Relaxed structures from a DFT study of atomic Si on the Al/Ir-terminated IrAl(110) surface; 2.0 Si atoms/nm²

They can include metastable forms, forms that only their symmetry keeps from distorting, and reference structures, such as a clean host or a free molecule. Many lattices were held, and may come from another functional. Learned potentials proposed many of the starting structures, and made any amorphous part.

A slab (24 Al, 24 Ir and 1 Si atoms), relaxed in rev-vdW-DF2 with the first 16 atoms held:
49
Lattice="7.3646 0 0 -2.4549 6.9434 0 0 0 24.1" pbc="T T F"
Al 3.682 0 5.5
Ir 6.137 0.868 5.5
Al 1.227 1.736 5.5
Ir 3.682 2.604 5.5
Al -1.227 3.472 5.5
Ir 1.227 4.34 5.5
Al 3.682 5.207 5.5
Ir -1.227 6.075 5.5
Al 0 0 7.626
Ir 2.455 0.868 7.626
Al 4.91 1.736 7.626
Ir 0 2.604 7.626
Al 2.455 3.472 7.626
Ir 4.91 4.34 7.626
Al 0 5.207 7.626
Ir 2.455 6.075 7.626
Al 3.682 0.001 9.738
Al 1.228 1.736 9.737
Al -1.226 3.471 9.738
Al 3.683 5.208 9.735
Ir 6.139 0.867 9.756
Ir 3.682 2.605 9.756
Ir 1.229 4.339 9.756
Ir -1.228 6.077 9.756
Al 0.003 0.003 11.901
Ir 2.456 0.869 11.86
Al 4.911 1.737 11.886
Ir 0.001 2.604 11.861
Al 2.453 3.469 11.901
Ir 4.905 4.344 11.867
Al 0.001 5.208 11.886
Ir 2.461 6.072 11.867
Ir 6.15 0.897 13.966
Ir 3.671 2.572 13.967
Al 6.12 3.483 14.015
Ir 1.203 4.317 13.967
Al 3.683 5.206 14.041
Ir -1.203 6.097 13.966
Al 1.245 6.93 14.015
Al 1.228 1.735 14.066
Ir 4.95 4.311 16.033
Ir 2.417 6.102 16.034
Ir 2.446 0.873 16.144
Ir 0.009 2.597 16.143
Al 2.51 3.548 16.194
Al 4.856 6.865 16.193
Al 4.91 1.735 16.336
Al 0.001 5.207 16.336
Si 1.227 1.734 17.974

A slab (24 Al, 24 Ir and 1 Si atoms), relaxed in rev-vdW-DF2 with the first 16 atoms held:
49
Lattice="7.3646 0 0 -2.4549 6.9434 0 0 0 24.1" pbc="T T F"
Al 3.682 0 5.5
Ir 6.137 0.868 5.5
Al 1.227 1.736 5.5
Ir 3.682 2.604 5.5
Al -1.227 3.472 5.5
Ir 1.227 4.34 5.5
Al 3.682 5.207 5.5
Ir -1.227 6.075 5.5
Al 0 0 7.626
Ir 2.455 0.868 7.626
Al 4.91 1.736 7.626
Ir 0 2.604 7.626
Al 2.455 3.472 7.626
Ir 4.91 4.34 7.626
Al 0 5.207 7.626
Ir 2.455 6.075 7.626
Al 1.226 1.735 9.735
Al 6.134 3.472 9.735
Al 3.681 5.206 9.738
Al 1.229 6.941 9.734
Ir 6.138 0.866 9.76
Ir 3.681 2.603 9.758
Ir 1.227 4.338 9.758
Ir -1.23 6.076 9.76
Ir 2.454 0.87 11.87
Al 4.911 1.733 11.884
Ir 0.002 2.604 11.871
Al 2.457 3.474 11.892
Ir 4.91 4.334 11.868
Al -0.003 5.208 11.884
Ir 2.45 6.074 11.868
Al 4.906 6.938 11.893
Al 3.657 0.017 14.039
Ir 6.109 0.848 13.977
Al 1.212 1.715 13.999
Ir 3.694 2.633 13.98
Al -1.203 3.453 14.04
Ir 1.251 4.361 13.98
Al 3.691 5.22 14.042
Ir -1.237 6.041 13.976
Ir 2.447 0.916 16.04
Ir 0.049 2.612 16.04
Si 2.4 3.393 16.076
Ir 4.872 4.288 16.121
Ir 2.419 6.024 16.121
Al 0.03 0.042 16.208
Al 4.946 1.692 16.312
Al -0.053 5.227 16.312
Al 3.609 5.105 18.044

A slab (24 Al, 24 Ir and 1 Si atoms), relaxed in rev-vdW-DF2 with the first 16 atoms held:
49
Lattice="7.3646 0 0 -2.4549 6.9434 0 0 0 24.1" pbc="T T F"
Al 3.682 0 5.5
Ir 6.137 0.868 5.5
Al 1.227 1.736 5.5
Ir 3.682 2.604 5.5
Al -1.227 3.472 5.5
Ir 1.227 4.34 5.5
Al 3.682 5.207 5.5
Ir -1.227 6.075 5.5
Al 0 0 7.626
Ir 2.455 0.868 7.626
Al 4.91 1.736 7.626
Ir 0 2.604 7.626
Al 2.455 3.472 7.626
Ir 4.91 4.34 7.626
Al 0 5.207 7.626
Ir 2.455 6.075 7.626
Al 3.678 0.004 9.717
Al 1.23 1.735 9.723
Al -1.225 3.471 9.729
Al 3.683 5.208 9.727
Ir 6.131 0.867 9.769
Ir 3.688 2.608 9.767
Ir 1.227 4.346 9.769
Ir -1.229 6.069 9.768
Al 0.024 0.016 11.884
Ir 2.47 0.858 11.879
Al 4.9 1.749 11.921
Ir 0.004 2.602 11.855
Al 2.45 3.444 11.884
Ir 4.895 4.351 11.882
Al -0.015 5.214 11.92
Ir 2.455 6.078 11.874
Si 3.59 5.274 13.874
Al 3.656 0.019 14.039
Ir 6.143 0.853 13.966
Al 1.293 1.69 13.984
Al -1.149 3.418 14.011
Ir 1.246 4.339 13.962
Ir 3.752 2.757 14.076
Ir -1.349 5.958 14.076
Ir 2.473 0.851 16.026
Ir 0.074 2.556 16.025
Al 4.667 4.509 16.001
Ir 2.612 5.962 15.969
Al 0.025 0.156 16.387
Al 4.886 1.641 16.37
Al 2.32 3.391 16.396
Al 0.08 5.253 16.366
Ir 5.926 3.605 17.698

A slab (24 Al, 24 Ir and 1 Si atoms), relaxed in rev-vdW-DF2 with the first 16 atoms held:
49
Lattice="7.3646 0 0 -2.4549 6.9434 0 0 0 24.1" pbc="T T F"
Al 3.682 0 5.5
Ir 6.137 0.868 5.5
Al 1.227 1.736 5.5
Ir 3.682 2.604 5.5
Al -1.227 3.472 5.5
Ir 1.227 4.34 5.5
Al 3.682 5.207 5.5
Ir -1.227 6.075 5.5
Al 0 0 7.626
Ir 2.455 0.868 7.626
Al 4.91 1.736 7.626
Ir 0 2.604 7.626
Al 2.455 3.472 7.626
Ir 4.91 4.34 7.626
Al 0 5.207 7.626
Ir 2.455 6.075 7.626
Al 1.23 1.724 9.744
Ir 1.195 4.363 9.716
Al 3.694 5.21 9.744
Al 3.681 0.006 9.756
Ir 6.156 0.855 9.757
Ir 3.693 2.597 9.758
Al 6.132 3.471 9.756
Ir -1.223 6.073 9.804
Al 2.354 3.545 11.694
Al 4.989 1.681 11.851
Ir 0.005 2.599 11.884
Al 0.005 5.206 11.913
Ir 2.462 6.075 11.884
Al -2.406 6.91 11.915
Ir 2.517 0.964 11.982
Ir 4.84 4.251 11.982
Si 3.474 2.753 13.702
Ir 6.197 0.827 13.962
Ir 1.382 4.233 13.95
Ir -1.144 6.019 13.978
Al -1.163 3.45 14.126
Al 1.272 6.894 14.126
Al 1.168 1.651 14.151
Al 3.745 5.295 14.151
Ir 4.453 2.063 15.659
Ir 2.352 0.64 16.16
Ir -0.006 2.542 16.171
Ir 5.095 4.518 16.159
Ir 2.514 6.105 16.171
Al 7.358 0.008 16.285
Al 2.434 3.49 16.399
Al 0.173 5.089 16.371
Al 5.59 1.257 17.666
